Relaxed structures: F-43m GaN(111)A on P63/mmc MoTe2(0001)

4 cells of GaN(111)A on 3 of MoTe2(0001), with [1-10] along [1-100]; the film is strained by −3.4% and −3.4% in the plane and +1.6% along its normal. The learned potential PET-MAD placed the film on the substrate, for up to three pairs of terminations. DFT then relaxed up to 6 Å on each side of the interface, with the rest of the substrate held and the rest of the film rigid, and the same atoms of each slab alone.

The interface (36 Ga, 12 Mo, 36 N and 24 Te atoms), relaxed in r2SCAN+rVV10:
108
Lattice="0 6.1415 0 -5.3187 -3.0708 0 0 0 64" pbc="T T F"
Te -3.551 -2.047 7.24
Te -1.778 1.024 7.24
Te -0.005 4.094 7.24
Mo -1.78 -1.023 9.03
Mo -3.553 2.048 9.03
Mo -0.007 2.048 9.03
Te -3.552 -2.047 10.824
Te -1.779 1.024 10.824
Te -0.006 4.094 10.824
Te -1.773 -1.024 14.302
Te -3.546 2.047 14.302
Te 0 2.047 14.302
Mo -3.546 -2.047 16.097
Mo -1.773 1.024 16.097
Mo 0 4.094 16.097
Te -1.773 -1.024 17.892
Te -3.546 2.047 17.892
Te 0 2.047 17.892
Te -3.546 -2.047 21.421
Te -1.773 1.024 21.421
Te 0 4.094 21.421
Mo -1.773 -1.024 23.217
Mo -3.546 2.047 23.217
Mo 0 2.047 23.217
Te -3.546 -2.047 25.012
Te -1.773 1.024 25.012
Te 0 4.094 25.012
Te -0.023 0.004 28.428
Te -1.796 3.079 28.508
Te -3.572 0.007 28.756
Mo -0.237 1.849 30.379
Mo -3.639 2.335 30.38
Mo -1.52 5.048 30.38
Te -3.574 0.005 31.71
Te -0.026 0.003 32.337
Te -1.796 3.078 32.32
N -3.576 0 33.746
Ga -2.746 -1.447 34.983
Ga -5.246 0.005 34.982
Ga -2.738 1.444 34.983
Ga -0.031 0 35.171
N -1.804 3.071 35.57
N -4.474 -1.545 35.81
N -1.79 -0.004 35.811
N -4.466 1.549 35.811
Ga -1.804 3.071 37.608
Ga -4.466 -1.537 37.729
Ga -1.801 -0.001 37.73
Ga -4.464 1.539 37.73
N -3.577 0 38.4
N -0.929 1.554 38.384
N -3.556 3.072 38.384
N -0.928 4.588 38.384
Ga -3.577 0 40.33
Ga -0.918 1.535 40.33
Ga -3.577 3.071 40.33
Ga -0.918 4.606 40.33
N -2.691 -1.535 41.03
N -0.032 0 41.03
N -2.691 1.535 41.03
N -0.032 3.071 41.03
Ga -2.691 -1.535 42.966
Ga -0.031 0 42.966
Ga -2.691 1.535 42.966
Ga -0.031 3.071 42.966
N -4.464 -1.535 43.666
N -1.805 0 43.666
N -4.464 1.535 43.666
N -1.805 3.071 43.666
Ga -4.464 -1.535 45.602
Ga -1.804 0 45.602
Ga -4.464 1.535 45.602
Ga -1.804 3.071 45.602
N -3.578 0 46.303
N -0.918 1.535 46.303
N -3.578 3.071 46.303
N -0.918 4.606 46.303
Ga -3.577 0 48.239
Ga -0.918 1.535 48.239
Ga -3.577 3.071 48.239
Ga -0.918 4.606 48.239
N -2.691 -1.535 48.939
N -0.032 0 48.939
N -2.691 1.535 48.939
N -0.032 3.071 48.939
Ga -2.691 -1.535 50.875
Ga -0.031 0 50.875
Ga -2.691 1.535 50.875
Ga -0.031 3.071 50.875
N -4.464 -1.535 51.575
N -1.805 0 51.575
N -4.464 1.535 51.575
N -1.805 3.071 51.575
Ga -4.48 -1.535 53.514
Ga -1.796 0.015 53.514
Ga -4.464 1.534 53.498
Ga -1.796 3.055 53.514
N -3.569 -0.014 54.203
N -0.918 1.535 54.187
N -3.57 3.084 54.203
N -0.936 4.606 54.203
Ga -3.675 0.169 56.138
Ga -3.679 2.89 56.135
Ga -0.713 4.604 56.135
Ga -0.917 1.534 56.198
N -0.046 0.024 56.817
N -2.661 1.533 56.816
N -0.046 3.042 56.815

The strained slab of F-43m GaN(111)A alone (36 Ga and 36 N atoms), relaxed in r2SCAN+rVV10:
72
Lattice="0 6.1415 0 -5.3187 -3.0708 0 0 0 38.4" pbc="T T F"
N -3.582 0.004 7.644
Ga -2.785 -1.378 8.793
Ga -5.178 0.003 8.794
Ga -2.784 1.385 8.794
N -1.81 3.075 9.243
Ga -0.036 0.003 9.424
N -4.465 -1.526 9.769
N -1.816 0.003 9.769
N -4.465 1.533 9.769
Ga -1.809 3.075 11.439
Ga -4.464 -1.522 11.675
Ga -1.819 0.004 11.675
Ga -4.464 1.531 11.675
N -3.582 0.004 12.348
N -0.942 1.573 12.3
N -3.544 3.075 12.3
N -0.942 4.577 12.3
Ga -3.583 0.006 14.249
Ga -0.923 1.541 14.249
Ga -3.583 3.077 14.249
Ga -0.923 4.612 14.249
N -2.697 -1.53 14.95
N -0.037 0.006 14.95
N -2.697 1.541 14.95
N -0.037 3.076 14.95
Ga -2.696 -1.53 16.886
Ga -0.037 0.006 16.886
Ga -2.696 1.541 16.886
Ga -0.037 3.076 16.886
N -4.47 -1.53 17.586
N -1.81 0.006 17.586
N -4.47 1.541 17.586
N -1.81 3.076 17.586
Ga -4.469 -1.53 19.522
Ga -1.81 0.006 19.522
Ga -4.469 1.541 19.522
Ga -1.81 3.076 19.522
N -3.583 0.006 20.222
N -0.924 1.541 20.222
N -3.583 3.076 20.222
N -0.924 4.612 20.222
Ga -3.583 0.006 22.158
Ga -0.923 1.541 22.158
Ga -3.583 3.077 22.158
Ga -0.923 4.612 22.158
N -2.697 -1.53 22.859
N -0.037 0.006 22.859
N -2.697 1.541 22.859
N -0.037 3.076 22.859
Ga -2.696 -1.53 24.795
Ga -0.037 0.006 24.795
Ga -2.696 1.541 24.795
Ga -0.037 3.076 24.795
N -4.47 -1.53 25.495
N -1.81 0.006 25.495
N -4.47 1.541 25.495
N -1.81 3.076 25.495
Ga -4.486 -1.53 27.434
Ga -1.801 0.02 27.433
Ga -4.47 1.54 27.418
Ga -1.801 3.061 27.434
N -3.575 -0.009 28.122
N -0.924 1.54 28.106
N -3.575 3.09 28.122
N -0.942 4.611 28.122
Ga -3.681 0.175 30.058
Ga -0.922 1.54 30.118
Ga -3.685 2.896 30.054
Ga -0.719 4.61 30.055
N -0.052 0.03 30.736
N -2.666 1.538 30.736
N -0.051 3.048 30.735

The interface (36 Ga, 12 Mo, 36 N and 24 Te atoms), relaxed in r2SCAN+rVV10:
108
Lattice="0 6.1415 0 -5.3187 -3.0708 0 0 0 64" pbc="T T F"
Te -3.551 -2.047 6.837
Te -1.778 1.024 6.837
Te -0.005 4.094 6.837
Mo -1.78 -1.023 8.627
Mo -3.553 2.048 8.627
Mo -0.007 2.048 8.627
Te -3.552 -2.047 10.421
Te -1.779 1.024 10.421
Te -0.006 4.094 10.421
Te -1.773 -1.024 13.898
Te -3.546 2.047 13.898
Te 0 2.047 13.898
Mo -3.546 -2.047 15.694
Mo -1.773 1.024 15.694
Mo 0 4.094 15.694
Te -1.773 -1.024 17.489
Te -3.546 2.047 17.489
Te 0 2.047 17.489
Te -3.546 -2.047 21.018
Te -1.773 1.024 21.018
Te 0 4.094 21.018
Mo -1.773 -1.024 22.814
Mo -3.546 2.047 22.814
Mo 0 2.047 22.814
Te -3.546 -2.047 24.609
Te -1.773 1.024 24.609
Te 0 4.094 24.609
Te -5.312 -1.03 28.086
Te -3.539 2.047 28.087
Te -1.76 5.114 28.086
Mo -5.309 1.016 29.884
Mo -1.769 1.02 29.884
Mo -3.534 4.095 29.884
Te -5.317 -1.039 31.666
Te -3.543 2.056 31.666
Te -1.75 5.114 31.667
Ga -0.812 1.611 34.662
Ga -3.481 2.959 34.66
Ga -0.973 4.603 34.66
N -2.756 -1.539 35.051
N -5.233 0.08 35.051
N -2.596 1.412 35.051
N -5.301 3.059 35.068
Ga -5.286 0.016 36.991
Ga -2.623 1.496 36.988
Ga -2.671 4.59 36.991
Ga -5.3 3.058 37.087
N -4.43 -1.531 37.717
N -1.76 -0.036 37.718
N -4.39 1.529 37.718
N -1.754 3.058 37.722
Ga -4.412 -1.549 39.654
Ga -1.753 -0.013 39.654
Ga -4.412 1.522 39.654
Ga -1.753 3.058 39.654
N -3.526 -0.013 40.354
N -0.867 1.522 40.354
N -3.526 3.057 40.354
N -0.867 4.593 40.354
Ga -3.526 -0.013 42.29
Ga -0.867 1.522 42.29
Ga -3.526 3.057 42.29
Ga -0.867 4.593 42.29
N -5.299 -0.013 42.99
N -2.64 1.522 42.99
N -5.299 3.057 42.99
N -2.64 4.593 42.99
Ga -5.299 -0.013 44.926
Ga -2.64 1.522 44.926
Ga -5.299 3.058 44.926
Ga -2.64 4.593 44.926
N -4.413 -1.549 45.627
N -1.753 -0.013 45.627
N -4.413 1.522 45.627
N -1.753 3.057 45.627
Ga -4.412 -1.549 47.563
Ga -1.753 -0.013 47.563
Ga -4.412 1.522 47.563
Ga -1.753 3.058 47.563
N -3.526 -0.013 48.263
N -0.867 1.522 48.263
N -3.526 3.057 48.263
N -0.867 4.593 48.263
Ga -3.526 -0.013 50.199
Ga -0.867 1.522 50.199
Ga -3.526 3.057 50.199
Ga -0.867 4.593 50.199
N -5.299 -0.013 50.899
N -2.64 1.522 50.899
N -5.299 3.057 50.899
N -2.64 4.593 50.899
Ga -5.282 0.014 52.844
Ga -2.671 1.521 52.844
Ga -5.282 3.029 52.845
Ga -2.64 4.592 52.808
N -4.407 -1.55 53.468
N -1.756 -0.019 53.467
N -1.756 3.062 53.466
N -4.413 1.521 53.693
Ga -4.508 -1.549 55.379
Ga -1.705 0.069 55.377
Ga -1.706 2.975 55.375
Ga -4.412 1.521 55.835
N -0.868 1.522 56.1
N -3.47 -0.11 56.214
N -3.472 3.152 56.213
N -0.977 4.592 56.21
Ga -2.638 4.592 57.174

The strained slab of F-43m GaN(111)A alone (36 Ga and 36 N atoms), relaxed in r2SCAN+rVV10:
72
Lattice="0 6.1415 0 -5.3187 -3.0708 0 0 0 35.84" pbc="T T F"
Ga -0.896 1.573 6.699
Ga -3.462 3.057 6.698
Ga -0.895 4.537 6.698
N -2.683 -1.469 7.011
N -5.204 -0.016 7.012
N -2.685 1.44 7.012
N -5.297 3.055 7.034
Ga -5.282 -0.014 8.962
Ga -2.647 1.508 8.962
Ga -2.647 4.607 8.961
Ga -5.298 3.057 9.071
N -4.408 -1.544 9.691
N -1.759 -0.013 9.691
N -4.409 1.516 9.691
N -1.753 3.057 9.696
Ga -4.412 -1.547 11.629
Ga -1.753 -0.011 11.629
Ga -4.412 1.524 11.629
Ga -1.753 3.059 11.629
N -3.526 -0.011 12.33
N -0.867 1.524 12.33
N -3.526 3.059 12.33
N -0.867 4.595 12.33
Ga -3.526 -0.011 14.266
Ga -0.867 1.524 14.266
Ga -3.526 3.059 14.266
Ga -0.867 4.595 14.266
N -5.299 -0.011 14.966
N -2.64 1.524 14.966
N -5.299 3.059 14.966
N -2.64 4.595 14.966
Ga -5.299 -0.011 16.902
Ga -2.64 1.524 16.902
Ga -5.299 3.059 16.902
Ga -2.64 4.595 16.902
N -4.413 -1.547 17.602
N -1.753 -0.011 17.602
N -4.413 1.524 17.602
N -1.753 3.059 17.602
Ga -4.412 -1.547 19.538
Ga -1.753 -0.011 19.538
Ga -4.412 1.524 19.538
Ga -1.753 3.059 19.538
N -3.526 -0.011 20.238
N -0.867 1.524 20.238
N -3.526 3.059 20.238
N -0.867 4.595 20.238
Ga -3.526 -0.011 22.174
Ga -0.867 1.524 22.174
Ga -3.526 3.059 22.174
Ga -0.867 4.595 22.174
N -5.299 -0.011 22.875
N -2.64 1.524 22.875
N -5.299 3.059 22.875
N -2.64 4.595 22.875
Ga -5.282 0.015 24.82
Ga -2.671 1.523 24.82
Ga -5.282 3.031 24.82
Ga -2.64 4.594 24.784
N -4.407 -1.548 25.443
N -1.756 -0.018 25.442
N -1.756 3.063 25.441
N -4.413 1.523 25.668
Ga -4.508 -1.547 27.354
Ga -1.705 0.071 27.352
Ga -1.706 2.977 27.35
Ga -4.412 1.523 27.81
N -0.868 1.524 28.076
N -3.47 -0.108 28.189
N -3.472 3.154 28.188
N -0.977 4.594 28.186
Ga -2.638 4.593 29.15
